Relaxed structures from a DFT study of a vacancy of S in free-standing monolayer GeS (puckered)

They can include metastable forms and reference structures, such as a clean host or a free molecule. Learned potentials proposed many of the starting structures, and made any amorphous part.

A slab (Ge98S97, charge +1, net moment 1 μB), relaxed in r2SCAN+rVV10:
195
Lattice="24.7314 0 0 0 32.2437 0 0 0 19" pbc="T T F"
Ge 24.551 31.937 7.751
S 23.08 3.108 8.018
Ge 0.07 4.794 7.979
Ge 21.203 32.054 7.965
Ge 21.205 4.672 8.109
Ge 7.018 0.015 8.243
Ge 3.436 0.086 8.191
Ge 17.668 4.59 8.19
Ge 3.601 4.662 8.203
S 22.919 30.35 8.225
Ge 14.139 32.212 8.237
Ge 17.687 32.207 8.17
S 19.508 2.988 8.325
S 1.735 3.072 8.295
Ge 7.105 4.6 8.269
Ge 10.618 4.576 8.289
Ge 14.141 4.57 8.26
Ge 0.006 27.452 8.254
Ge 3.493 27.548 8.31
Ge 21.171 27.469 8.281
Ge 10.583 32.22 8.253
Ge 3.583 9.242 8.436
Ge 17.667 9.188 8.429
Ge 21.183 9.25 8.399
Ge 0.024 9.273 8.403
Ge 17.663 27.545 8.354
Ge 7.024 27.624 8.364
Ge 10.577 27.625 8.382
Ge 14.129 27.598 8.38
S 5.292 2.992 8.484
S 12.381 2.953 8.548
S 15.934 2.953 8.48
Ge 7.088 9.182 8.462
Ge 10.621 9.18 8.459
Ge 14.151 9.171 8.451
Ge 3.538 22.918 8.509
Ge 17.648 22.939 8.54
Ge 21.184 22.907 8.509
Ge 24.728 22.899 8.497
Ge 7.058 22.956 8.524
Ge 10.586 22.981 8.538
Ge 14.119 22.971 8.545
S 19.441 30.567 8.487
S 1.64 30.729 8.537
S 8.837 2.964 8.554
S 1.796 7.64 8.623
S 19.454 7.577 8.63
S 22.976 7.645 8.583
Ge 0.011 13.797 8.591
Ge 3.558 13.79 8.601
Ge 7.09 13.775 8.608
Ge 10.612 13.759 8.608
Ge 14.135 13.768 8.607
Ge 17.657 13.787 8.603
Ge 21.193 13.798 8.593
Ge 0.003 18.345 8.624
Ge 3.544 18.347 8.627
Ge 7.078 18.352 8.632
Ge 10.602 18.358 8.635
Ge 14.123 18.362 8.64
Ge 17.652 18.359 8.639
Ge 21.191 18.351 8.63
S 22.956 25.898 8.647
S 8.78 30.639 8.578
S 12.36 30.617 8.582
S 15.927 30.619 8.558
S 5.181 30.708 8.56
S 15.923 7.543 8.674
S 5.305 7.563 8.685
S 8.849 7.558 8.695
S 12.385 7.551 8.69
S 1.777 25.899 8.663
S 19.409 25.918 8.719
S 5.269 26.006 8.719
S 8.794 26.04 8.737
S 12.346 26.024 8.746
S 15.888 25.985 8.748
S 22.968 12.181 8.843
S 8.845 12.144 8.875
S 12.378 12.142 8.873
S 1.782 12.177 8.852
S 5.319 12.166 8.872
S 15.905 12.156 8.868
S 19.43 12.176 8.855
S 1.775 16.743 8.942
S 5.313 16.745 8.947
S 22.963 16.746 8.941
S 19.421 16.752 8.949
S 1.772 21.321 8.867
S 5.309 21.339 8.88
S 19.411 21.332 8.886
S 22.957 21.317 8.869
S 8.829 21.376 8.892
S 12.349 21.385 8.9
S 15.875 21.361 8.9
S 8.843 16.748 8.951
S 12.364 16.752 8.955
S 15.887 16.756 8.955
Ge 23.743 1.496 9.533
S 21.617 0.731 10.189
S 24.725 5.222 10.35
S 17.85 0.73 10.439
S 21.27 5.154 10.441
S 6.979 0.718 10.541
S 14.197 0.684 10.531
S 3.286 0.856 10.468
S 17.736 5.142 10.528
S 3.491 5.173 10.541
S 24.711 28.277 10.521
S 10.592 0.678 10.555
Ge 19.688 2.333 10.601
Ge 1.493 2.497 10.554
S 7.062 5.198 10.599
S 10.617 5.196 10.614
S 14.171 5.176 10.589
S 21.224 28.322 10.552
S 3.442 28.406 10.58
S 6.98 28.432 10.634
S 17.703 28.372 10.624
Ge 22.985 29.917 10.627
S 0.006 9.805 10.74
S 21.208 9.796 10.737
S 10.564 28.405 10.657
S 14.147 28.395 10.653
Ge 15.999 2.289 10.79
Ge 5.215 2.358 10.798
Ge 22.979 6.809 10.823
S 3.543 9.801 10.769
S 7.074 9.776 10.789
S 10.617 9.77 10.789
S 14.156 9.765 10.78
S 17.686 9.772 10.759
S 3.528 23.708 10.788
S 17.653 23.717 10.822
S 21.197 23.696 10.787
S 24.727 23.696 10.773
S 7.044 23.76 10.797
S 10.573 23.781 10.811
S 14.113 23.759 10.822
Ge 19.48 29.96 10.828
Ge 8.813 2.283 10.863
Ge 12.395 2.27 10.856
Ge 19.496 6.746 10.881
Ge 1.735 6.807 10.866
Ge 5.286 6.782 10.95
Ge 15.956 6.753 10.938
S 0.005 14.422 10.911
S 3.544 14.423 10.92
S 7.08 14.42 10.925
S 10.607 14.411 10.923
S 14.134 14.416 10.923
S 17.662 14.425 10.921
S 21.198 14.425 10.914
S 0.002 19.064 10.921
S 3.539 19.068 10.924
S 7.073 19.078 10.928
S 10.594 19.092 10.929
S 14.116 19.089 10.935
S 17.651 19.078 10.937
S 21.193 19.067 10.928
Ge 1.651 29.938 10.858
Ge 5.204 30.036 10.874
Ge 8.785 30.021 10.903
Ge 12.359 30.003 10.909
Ge 15.929 29.997 10.886
Ge 8.849 6.797 10.972
Ge 12.401 6.785 10.966
Ge 1.759 25.31 11.007
Ge 22.962 25.308 10.998
Ge 5.268 25.352 11.046
Ge 1.774 11.406 11.124
Ge 5.317 11.394 11.146
Ge 8.849 11.374 11.15
Ge 12.388 11.369 11.148
Ge 15.918 11.371 11.138
Ge 19.438 11.388 11.124
Ge 22.967 11.404 11.113
Ge 19.431 25.313 11.052
Ge 8.8 25.39 11.058
Ge 12.349 25.387 11.069
Ge 15.895 25.353 11.075
Ge 1.773 16.03 11.238
Ge 5.314 16.03 11.243
Ge 8.848 16.026 11.247
Ge 12.368 16.023 11.248
Ge 15.893 16.03 11.249
Ge 19.428 16.032 11.244
Ge 22.967 16.03 11.237
Ge 1.769 20.678 11.19
Ge 5.304 20.686 11.199
Ge 8.829 20.702 11.207
Ge 12.354 20.708 11.213
Ge 15.885 20.697 11.216
Ge 19.424 20.683 11.206
Ge 22.963 20.676 11.193

A slab (Ge50S49), relaxed in rev-vdW-DF2:
99
Lattice="18.3517 0 0 0 21.881 0 0 0 19" pbc="T T F"
Ge 0.177 21.61 7.79
S 1.758 2.93 8.085
Ge 18.259 4.489 8.064
Ge 3.641 21.729 8.138
Ge 3.664 4.501 8.27
S 1.889 19.963 8.269
Ge 7.318 0.002 8.356
Ge 7.352 4.377 8.394
Ge 3.692 17.389 8.393
Ge 18.316 17.381 8.358
Ge 11.031 21.873 8.43
Ge 14.775 0.107 8.528
S 5.433 2.782 8.457
Ge 11.053 4.341 8.495
Ge 14.713 4.317 8.519
Ge 3.675 8.801 8.505
Ge 7.365 8.764 8.543
Ge 18.308 8.841 8.517
Ge 3.687 13.118 8.53
Ge 18.319 13.129 8.534
Ge 7.338 17.486 8.496
Ge 14.699 17.553 8.508
S 9.174 2.72 8.636
Ge 10.995 8.724 8.57
Ge 14.612 8.809 8.555
Ge 7.364 13.135 8.593
Ge 11.004 13.148 8.611
Ge 14.623 13.141 8.586
Ge 11.014 17.599 8.563
S 5.484 20.216 8.587
S 12.889 20.26 8.649
S 12.892 2.697 8.742
S 5.508 7.143 8.709
S 1.8 7.17 8.698
S 16.464 7.202 8.725
S 1.835 15.771 8.657
S 16.457 15.792 8.726
S 9.141 20.253 8.655
S 16.669 20.348 8.696
S 16.659 2.734 8.762
S 9.163 7.075 8.765
S 12.836 7.091 8.771
S 1.823 11.491 8.764
S 5.529 11.475 8.798
S 16.464 11.497 8.799
S 5.53 15.792 8.761
S 9.183 15.9 8.804
S 12.859 15.961 8.826
S 9.194 11.495 8.854
S 12.8 11.483 8.868
Ge 1.027 1.357 9.706
S 3.247 0.63 10.412
S 0.003 4.913 10.502
S 7.179 0.598 10.688
S 3.618 4.859 10.667
S 0.027 17.988 10.679
S 3.618 18.074 10.729
Ge 1.783 19.702 10.679
S 10.981 0.512 10.787
Ge 5.24 2.217 10.781
S 7.275 4.813 10.777
S 7.275 18.128 10.828
S 14.781 18.213 10.846
S 14.774 0.503 10.852
S 10.998 4.853 10.86
S 14.709 4.887 10.852
S 10.99 9.229 10.941
S 3.654 9.281 10.873
S 7.335 9.263 10.913
S 14.659 9.281 10.931
S 18.334 9.317 10.88
S 3.664 13.664 10.881
S 7.352 13.692 10.947
S 14.651 13.703 10.937
S 18.338 13.681 10.884
S 11.008 18.194 10.886
Ge 9.115 2.152 10.987
Ge 17.425 2.596 11.049
Ge 1.87 6.528 11.008
Ge 5.468 6.472 11.036
Ge 16.511 6.542 11.037
S 11.014 13.757 10.957
Ge 1.83 15.329 11.047
Ge 5.434 19.738 10.965
Ge 9.148 19.794 11.036
Ge 16.665 19.758 11.03
Ge 12.926 19.899 11.026
Ge 12.967 2.052 11.107
Ge 9.137 6.457 11.101
Ge 12.833 6.505 11.117
Ge 5.504 10.915 11.146
Ge 1.828 10.951 11.118
Ge 5.498 15.315 11.126
Ge 16.505 15.343 11.095
Ge 9.171 10.889 11.196
Ge 12.808 10.897 11.21
Ge 16.49 10.947 11.152
Ge 9.167 15.387 11.161
Ge 12.85 15.391 11.178

A slab (Ge98S97), relaxed in r2SCAN+rVV10:
195
Lattice="24.7314 0 0 0 32.2437 0 0 0 19" pbc="T T F"
Ge 0.191 31.904 7.689
Ge 24.658 4.724 8.122
Ge 3.505 32.052 8.126
S 1.607 3.025 8.172
S 1.849 30.297 8.238
Ge 21.345 0.029 8.343
Ge 3.455 4.576 8.263
Ge 24.723 27.457 8.284
Ge 17.737 -0.002 8.445
Ge 7.018 4.533 8.384
Ge 21.159 4.612 8.383
Ge 3.583 27.483 8.352
Ge 21.23 27.571 8.412
Ge 7.043 32.198 8.355
S 5.188 2.932 8.522
Ge 10.579 4.532 8.474
Ge 14.131 4.538 8.508
Ge 17.668 4.548 8.476
Ge 3.541 9.212 8.509
Ge 24.709 9.244 8.504
Ge 0.003 22.929 8.523
Ge 3.559 22.932 8.542
Ge 7.086 27.555 8.476
Ge 10.614 27.608 8.534
Ge 14.155 27.635 8.544
Ge 17.698 27.636 8.509
Ge 10.598 32.21 8.453
Ge 14.161 32.219 8.478
S 23.004 3.052 8.556
Ge 7.055 9.144 8.557
Ge 10.576 9.124 8.599
Ge 14.107 9.141 8.611
Ge 17.628 9.175 8.59
Ge 21.151 9.23 8.55
Ge 3.543 13.79 8.633
Ge 24.72 13.795 8.627
Ge 3.546 18.365 8.641
Ge 24.727 18.363 8.633
Ge 21.184 22.947 8.563
Ge 7.097 22.958 8.603
Ge 10.622 22.984 8.633
Ge 14.146 22.995 8.637
Ge 17.667 22.976 8.608
S 5.305 30.557 8.62
S 23.104 30.644 8.61
S 8.783 2.922 8.693
S 19.464 2.952 8.706
S 1.752 7.623 8.725
Ge 7.08 13.772 8.662
Ge 10.596 13.751 8.69
Ge 14.11 13.752 8.698
Ge 17.633 13.771 8.684
Ge 21.169 13.788 8.652
Ge 7.088 18.369 8.672
Ge 10.613 18.368 8.697
Ge 14.128 18.365 8.702
Ge 17.646 18.364 8.687
Ge 21.181 18.364 8.656
S 1.794 25.898 8.681
S 22.942 25.895 8.715
S 8.819 30.611 8.738
S 19.544 30.668 8.709
S 12.354 2.928 8.774
S 15.913 2.933 8.779
S 5.269 7.548 8.773
S 8.802 7.507 8.838
S 19.412 7.58 8.822
S 22.934 7.633 8.755
S 5.348 25.915 8.799
S 19.45 26.011 8.82
S 12.379 30.616 8.787
S 15.952 30.631 8.774
S 12.344 7.514 8.87
S 15.881 7.537 8.866
S 1.764 12.185 8.897
S 5.304 12.171 8.923
S 22.947 12.183 8.912
S 1.77 16.762 8.946
S 1.78 21.337 8.876
S 5.332 21.345 8.911
S 22.956 21.343 8.886
S 19.416 21.353 8.93
S 8.862 25.984 8.858
S 12.39 26.022 8.877
S 15.928 26.036 8.863
S 8.828 12.143 8.959
S 12.351 12.132 8.98
S 15.877 12.146 8.976
S 19.407 12.169 8.951
S 5.316 16.763 8.967
S 8.848 16.761 8.998
S 12.368 16.756 9.015
S 15.886 16.754 9.01
S 19.414 16.758 8.985
S 22.954 16.76 8.956
S 8.866 21.366 8.954
S 12.386 21.388 8.973
S 15.9 21.383 8.964
Ge 0.827 1.313 9.604
S 3.042 0.652 10.344
S 0.007 5.206 10.5
S 0.034 28.24 10.543
S 6.859 0.682 10.631
S 21.505 0.753 10.614
S 3.442 5.127 10.6
S 3.503 28.31 10.621
Ge 1.727 29.926 10.611
S 17.791 0.669 10.749
S 6.973 5.124 10.712
S 21.223 5.218 10.7
S 21.305 28.377 10.686
S 10.528 0.664 10.751
S 14.155 0.659 10.784
Ge 4.938 2.234 10.788
Ge 23.388 2.446 10.835
S 10.549 5.161 10.795
S 14.123 5.185 10.824
S 17.689 5.203 10.792
S 3.517 9.82 10.836
S 24.725 9.836 10.833
S 0.012 23.696 10.798
S 3.537 23.689 10.821
S 21.21 23.702 10.843
S 7.031 28.339 10.751
S 10.588 28.362 10.815
S 14.169 28.373 10.829
S 17.754 28.395 10.786
S 7.034 9.783 10.875
S 10.568 9.771 10.914
S 14.113 9.784 10.928
S 17.655 9.809 10.911
S 21.192 9.832 10.877
S -0.002 14.453 10.938
S 3.531 14.452 10.943
S 0.002 19.081 10.925
S 3.538 19.08 10.935
S 21.2 19.083 10.949
S 7.082 23.698 10.891
S 10.62 23.736 10.917
S 17.692 23.745 10.887
S 14.159 23.757 10.917
Ge 5.239 29.935 10.941
Ge 23.117 29.942 10.904
Ge 8.69 2.248 10.998
Ge 19.641 2.255 11.006
Ge 5.2 6.718 11.03
Ge 1.741 6.782 10.975
Ge 23.007 6.8 11.007
S 7.063 14.446 10.971
S 10.591 14.434 10.996
S 14.121 14.432 11.005
S 17.655 14.444 10.992
S 21.193 14.451 10.962
S 7.076 19.084 10.968
S 10.612 19.089 10.991
S 14.138 19.092 10.995
S 17.664 19.083 10.981
Ge 1.775 25.32 11.023
Ge 22.983 25.32 11.046
Ge 19.554 30.002 11.01
Ge 12.34 2.244 11.079
Ge 15.973 2.243 11.082
Ge 8.748 6.733 11.11
Ge 15.903 6.788 11.149
Ge 19.456 6.812 11.099
Ge 5.301 25.303 11.116
Ge 19.472 25.345 11.132
Ge 8.794 29.962 11.052
Ge 12.375 29.969 11.099
Ge 15.962 29.985 11.085
Ge 12.328 6.767 11.152
Ge 1.762 11.432 11.179
Ge 5.284 11.408 11.202
Ge 8.802 11.379 11.238
Ge 19.42 11.423 11.236
Ge 22.963 11.437 11.197
Ge 1.765 16.063 11.246
Ge 1.77 20.697 11.194
Ge 5.304 20.695 11.224
Ge 19.435 20.698 11.241
Ge 22.97 20.699 11.202
Ge 8.836 25.332 11.172
Ge 12.383 25.363 11.187
Ge 15.935 25.37 11.171
Ge 12.336 11.378 11.261
Ge 15.879 11.398 11.26
Ge 8.829 16.05 11.294
Ge 12.357 16.043 11.311
Ge 15.886 16.047 11.307
Ge 5.298 16.059 11.265
Ge 19.425 16.057 11.284
Ge 22.963 16.062 11.255
Ge 8.842 20.699 11.263
Ge 12.375 20.706 11.279
Ge 15.906 20.704 11.272

A slab (Ge50S49, charge -1, net moment 1 μB), relaxed in rev-vdW-DF2:
99
Lattice="18.3517 0 0 0 21.881 0 0 0 19" pbc="T T F"
Ge 18.276 21.681 7.906
S 16.456 20.074 8.237
Ge 3.585 0.02 8.309
Ge 0.006 4.367 8.326
Ge 18.348 17.439 8.255
Ge 3.647 17.461 8.338
Ge 10.946 21.831 8.327
Ge 14.629 21.841 8.333
Ge 7.285 21.875 8.337
Ge 7.365 4.379 8.426
Ge 3.714 4.477 8.372
Ge 3.684 13.102 8.427
Ge 14.659 13.145 8.442
Ge 18.333 13.118 8.414
Ge 7.296 17.471 8.366
Ge 10.968 17.519 8.398
Ge 14.649 17.534 8.359
Ge 11.109 4.314 8.482
Ge 11.079 8.687 8.492
Ge 14.687 8.719 8.49
Ge 3.699 8.812 8.455
Ge 7.421 8.768 8.473
Ge 18.336 8.768 8.462
Ge 7.363 13.135 8.467
Ge 11.022 13.166 8.475
S 1.796 20.19 8.473
S 12.763 20.168 8.466
S 5.44 20.256 8.548
S 9.202 2.731 8.631
S 5.499 2.773 8.6
S 1.887 2.851 8.613
Ge 14.867 4.168 8.574
S 1.848 15.788 8.556
S 5.466 15.825 8.632
S 9.122 15.834 8.618
S 12.817 15.884 8.644
S 16.482 15.854 8.562
S 9.097 20.209 8.558
S 12.938 2.638 8.692
S 16.753 2.577 8.691
S 12.9 7.037 8.744
S 9.234 7.075 8.715
S 16.514 7.114 8.729
S 1.855 7.172 8.665
S 5.558 7.175 8.667
S 1.825 11.477 8.663
S 5.535 11.464 8.681
S 9.207 11.511 8.714
S 12.836 11.51 8.72
S 16.492 11.495 8.681
Ge 17.88 0.981 10.178
S 18.347 18.023 10.576
Ge 16.597 19.833 10.609
S 14.683 0.243 10.688
S 10.962 0.442 10.695
S 7.276 0.53 10.692
S 3.54 0.556 10.653
S 0.05 4.912 10.71
S 3.712 4.974 10.735
S 3.604 18.084 10.688
S 7.261 18.059 10.702
S 10.963 18.064 10.72
S 14.731 18.175 10.693
S 11.063 4.823 10.839
S 7.356 4.899 10.788
S 3.684 9.323 10.817
S 7.389 9.307 10.829
S 11.045 9.286 10.837
S 14.685 9.315 10.839
S 18.348 9.323 10.816
S 3.657 13.662 10.774
S 7.33 13.698 10.813
S 14.674 13.737 10.781
S 18.334 13.709 10.754
S 11.005 13.757 10.821
Ge 1.753 19.705 10.815
Ge 5.397 2.146 10.939
S 14.759 4.804 10.893
Ge 1.825 15.339 10.928
Ge 16.509 15.385 10.934
Ge 5.441 19.725 10.906
Ge 9.138 19.677 10.928
Ge 12.894 19.832 10.862
Ge 12.969 1.907 11.01
Ge 9.163 2.114 10.966
Ge 1.709 2.322 10.96
Ge 1.842 6.569 11.007
Ge 5.539 6.582 11.014
Ge 1.835 10.962 11.025
Ge 5.536 10.952 11.036
Ge 16.512 10.963 11.04
Ge 5.482 15.32 10.996
Ge 9.157 15.395 10.988
Ge 12.841 15.403 11
Ge 12.922 6.436 11.094
Ge 9.229 6.484 11.059
Ge 16.559 6.488 11.073
Ge 9.22 10.94 11.063
Ge 12.856 10.947 11.069

A slab (Ge98S97, charge -1, net moment 1 μB), relaxed in r2SCAN+rVV10:
195
Lattice="24.7314 0 0 0 32.2437 0 0 0 19" pbc="T T F"
Ge 24.615 31.997 7.812
Ge 3.428 32.197 8.149
Ge 0.016 4.583 8.238
Ge 3.625 4.716 8.242
Ge 24.715 27.528 8.209
S 22.875 30.407 8.249
Ge 14.088 32.14 8.209
Ge 17.597 32.102 8.193
Ge 21.118 32.133 8.247
Ge 7.01 32.192 8.176
Ge 10.558 32.172 8.204
Ge 14.199 4.547 8.34
Ge 7.083 4.585 8.28
Ge 10.629 4.571 8.301
Ge 10.551 27.528 8.269
Ge 14.08 27.506 8.273
Ge 17.61 27.544 8.302
Ge 3.495 27.553 8.257
Ge 7.023 27.555 8.269
Ge 21.151 27.59 8.293
Ge 17.801 4.475 8.405
Ge 3.553 9.247 8.45
Ge 7.128 9.25 8.443
Ge 7.042 22.935 8.42
Ge 10.57 22.939 8.426
Ge 3.519 22.951 8.423
Ge 14.107 22.961 8.443
Ge 21.176 22.977 8.444
Ge 24.709 22.968 8.427
S 1.699 30.542 8.429
S 19.329 30.466 8.432
S 5.305 3.004 8.519
S 8.847 2.967 8.541
S 1.87 3.118 8.47
Ge 21.386 4.324 8.497
Ge 14.214 9.135 8.489
Ge 17.749 9.095 8.52
Ge 21.221 9.134 8.526
Ge 10.664 9.184 8.459
Ge 24.722 9.187 8.486
Ge 3.538 13.794 8.55
Ge 7.095 13.797 8.544
Ge 3.526 18.367 8.536
Ge 7.067 18.361 8.533
Ge 10.608 18.366 8.537
Ge 24.722 18.376 8.548
Ge 17.65 22.98 8.458
S 12.306 30.548 8.508
S 15.812 30.502 8.498
S 5.237 30.592 8.461
S 8.781 30.575 8.49
S 23.24 2.789 8.637
S 15.954 2.922 8.597
S 12.393 2.955 8.562
Ge 10.649 13.787 8.552
Ge 14.18 13.767 8.569
Ge 17.693 13.769 8.588
Ge 21.203 13.78 8.589
Ge 24.727 13.788 8.571
Ge 14.143 18.379 8.55
Ge 17.669 18.385 8.563
Ge 21.193 18.384 8.562
S 1.761 25.917 8.585
S 8.78 25.938 8.617
S 12.302 25.911 8.62
S 15.841 25.906 8.628
S 5.265 25.956 8.624
S 22.922 25.963 8.603
S 19.534 2.824 8.69
S 1.796 7.622 8.706
S 8.876 7.603 8.698
S 12.421 7.552 8.728
S 5.35 7.662 8.68
S 19.396 25.961 8.662
S 15.967 7.505 8.771
S 19.503 7.482 8.807
S 22.986 7.553 8.784
S 1.772 12.187 8.842
S 5.321 12.194 8.823
S 8.872 12.192 8.826
S 12.41 12.166 8.843
S 8.841 16.758 8.849
S 5.281 21.335 8.768
S 8.808 21.333 8.769
S 12.343 21.346 8.776
S 1.747 21.36 8.77
S 15.884 21.371 8.791
S 19.414 21.371 8.798
S 22.945 21.369 8.784
S 15.938 12.153 8.868
S 19.452 12.166 8.885
S 22.97 12.178 8.871
S 1.759 16.768 8.862
S 5.297 16.761 8.85
S 12.381 16.769 8.861
S 15.908 16.777 8.878
S 19.432 16.779 8.887
S 22.958 16.776 8.879
Ge 24.334 1.085 9.966
S 3.406 0.648 10.428
S 21.211 0.324 10.54
S 17.615 0.494 10.503
S 7.005 0.637 10.471
S 10.561 0.619 10.504
S 14.099 0.588 10.511
S 3.477 28.34 10.531
S 7.004 28.329 10.535
S 10.533 28.291 10.542
S 14.059 28.254 10.548
S 24.709 28.285 10.462
S 0.076 5.202 10.6
S 7.089 5.239 10.6
S 10.623 5.2 10.624
S 3.602 5.288 10.58
S 17.609 28.277 10.562
S 21.199 28.39 10.559
Ge 22.999 30.027 10.584
S 17.732 5.109 10.725
S 14.172 5.161 10.668
S 3.512 23.71 10.697
S 7.031 23.702 10.694
S 10.55 23.696 10.702
S 14.087 23.704 10.721
S 17.637 23.729 10.735
S 21.181 23.738 10.715
S 24.71 23.738 10.695
Ge 1.676 29.942 10.731
Ge 5.181 2.211 10.798
Ge 8.785 2.218 10.822
Ge 12.354 2.198 10.843
Ge 1.703 2.398 10.756
S 21.297 5.08 10.777
S 0.025 9.838 10.809
S 10.64 9.828 10.779
S 14.176 9.795 10.803
S 17.709 9.787 10.829
S 21.226 9.819 10.841
S 3.564 9.856 10.78
S 7.109 9.864 10.772
S 3.521 19.096 10.825
S 7.056 19.08 10.823
S 10.589 19.088 10.827
S 14.125 19.109 10.838
S 21.192 19.117 10.849
S 24.723 19.11 10.834
Ge 8.779 29.925 10.801
Ge 12.315 29.883 10.818
Ge 15.842 29.867 10.82
Ge 5.233 29.961 10.775
Ge 19.397 29.99 10.776
Ge 19.564 1.911 10.944
Ge 15.926 2.13 10.868
S 0.005 14.473 10.877
S 3.541 14.467 10.858
S 7.083 14.466 10.853
S 10.624 14.466 10.858
S 14.154 14.464 10.872
S 17.677 14.472 10.89
S 21.205 14.477 10.894
S 17.658 19.118 10.851
Ge 5.27 25.331 10.941
Ge 8.79 25.323 10.938
Ge 12.315 25.32 10.946
Ge 1.75 25.355 10.911
Ge 22.945 25.375 10.926
Ge 15.969 6.721 11.047
Ge 1.8 6.821 10.98
Ge 8.862 6.807 10.969
Ge 12.408 6.769 11.002
Ge 5.347 6.866 10.955
Ge 15.854 25.342 10.954
Ge 19.407 25.36 10.973
Ge 19.525 6.675 11.085
Ge 23.033 6.729 11.057
Ge 1.787 11.442 11.131
Ge 8.882 11.446 11.112
Ge 12.415 11.409 11.125
Ge 15.943 11.387 11.149
Ge 5.331 11.454 11.111
Ge 1.759 20.725 11.085
Ge 5.291 20.705 11.082
Ge 8.818 20.701 11.084
Ge 12.348 20.717 11.091
Ge 15.886 20.734 11.105
Ge 19.424 20.737 11.11
Ge 22.959 20.736 11.098
Ge 19.457 11.404 11.17
Ge 22.986 11.425 11.158
Ge 1.774 16.079 11.164
Ge 5.31 16.074 11.152
Ge 8.851 16.073 11.151
Ge 12.388 16.075 11.162
Ge 15.91 16.079 11.178
Ge 19.438 16.085 11.188
Ge 22.971 16.085 11.181

A slab (Ge50S49, charge -2), relaxed in rev-vdW-DF2:
99
Lattice="18.3517 0 0 0 21.881 0 0 0 19" pbc="T T F"
Ge 0.059 4.435 7.916
Ge 7.447 8.804 7.908
Ge 18.329 8.797 7.949
Ge 3.725 8.874 7.909
Ge 3.753 4.465 7.962
Ge 11.082 8.683 7.963
Ge 14.668 8.706 7.986
Ge 3.661 13.201 7.999
Ge 7.378 13.204 7.96
Ge 11.048 13.18 7.973
Ge 7.352 4.297 8.062
S 1.869 7.229 8.132
S 5.572 7.232 8.123
S 5.507 11.544 8.114
S 9.235 11.523 8.118
Ge 14.669 13.197 8.052
Ge 18.309 13.207 8.067
Ge 7.294 17.461 8.054
Ge 14.797 4.132 8.202
Ge 11.118 4.176 8.172
S 9.234 7.088 8.194
S 16.514 7.116 8.224
S 1.795 11.549 8.179
S 12.875 11.528 8.203
S 16.484 11.535 8.224
S 5.482 15.781 8.182
S 9.147 15.842 8.218
Ge 3.627 17.505 8.207
Ge 10.972 17.572 8.161
Ge 3.516 21.837 8.237
Ge 7.199 21.805 8.211
S 5.48 2.737 8.344
S 1.904 2.904 8.28
S 12.889 7.025 8.257
S 12.832 15.95 8.333
Ge 18.324 17.577 8.324
Ge 10.947 21.805 8.257
S 9.171 2.65 8.395
S 16.766 2.673 8.354
S 1.772 15.848 8.359
Ge 14.657 17.64 8.36
S 9.065 20.192 8.418
S 16.481 15.943 8.453
S 5.373 20.175 8.461
S 12.783 20.169 8.484
S 12.919 2.533 8.578
S 1.659 20.302 8.56
Ge 14.699 21.839 8.62
S 16.54 20.162 8.782
Ge 18.255 21.474 9.897
S 7.395 9.378 10.247
S 0.089 5.065 10.273
S 3.734 5.12 10.288
S 11.038 9.312 10.291
S 14.676 9.307 10.327
S 18.349 9.344 10.301
S 3.701 9.379 10.265
S 7.348 13.62 10.31
S 11.003 13.661 10.33
S 7.348 5.008 10.364
S 3.672 13.63 10.367
S 18.314 13.63 10.439
S 14.637 13.67 10.421
S 7.274 17.904 10.432
S 7.203 0.541 10.541
S 3.518 0.626 10.531
Ge 17.51 1.857 10.512
S 11.032 4.914 10.459
S 14.768 4.891 10.482
Ge 1.889 6.73 10.497
Ge 5.558 6.723 10.493
Ge 12.849 10.947 10.549
Ge 1.839 10.992 10.52
Ge 5.552 11.023 10.467
Ge 9.226 11.004 10.473
S 3.708 17.773 10.538
S 10.887 17.955 10.512
S 10.843 0.447 10.612
Ge 12.909 6.514 10.626
Ge 9.215 6.591 10.564
Ge 16.555 6.597 10.589
Ge 16.499 10.956 10.563
Ge 5.485 15.332 10.554
Ge 9.154 15.286 10.568
Ge 5.347 2.205 10.721
Ge 1.775 2.525 10.651
Ge 1.838 15.269 10.685
Ge 12.799 15.334 10.659
S 0.013 17.896 10.733
S 14.536 17.952 10.734
Ge 9.063 2.13 10.758
Ge 16.478 15.268 10.753
Ge 5.391 19.477 10.78
Ge 9.069 19.554 10.751
S 14.443 0.204 10.941
Ge 12.78 19.718 10.861
Ge 1.598 19.756 10.944
Ge 12.81 1.939 10.966
Ge 16.534 19.495 11.092
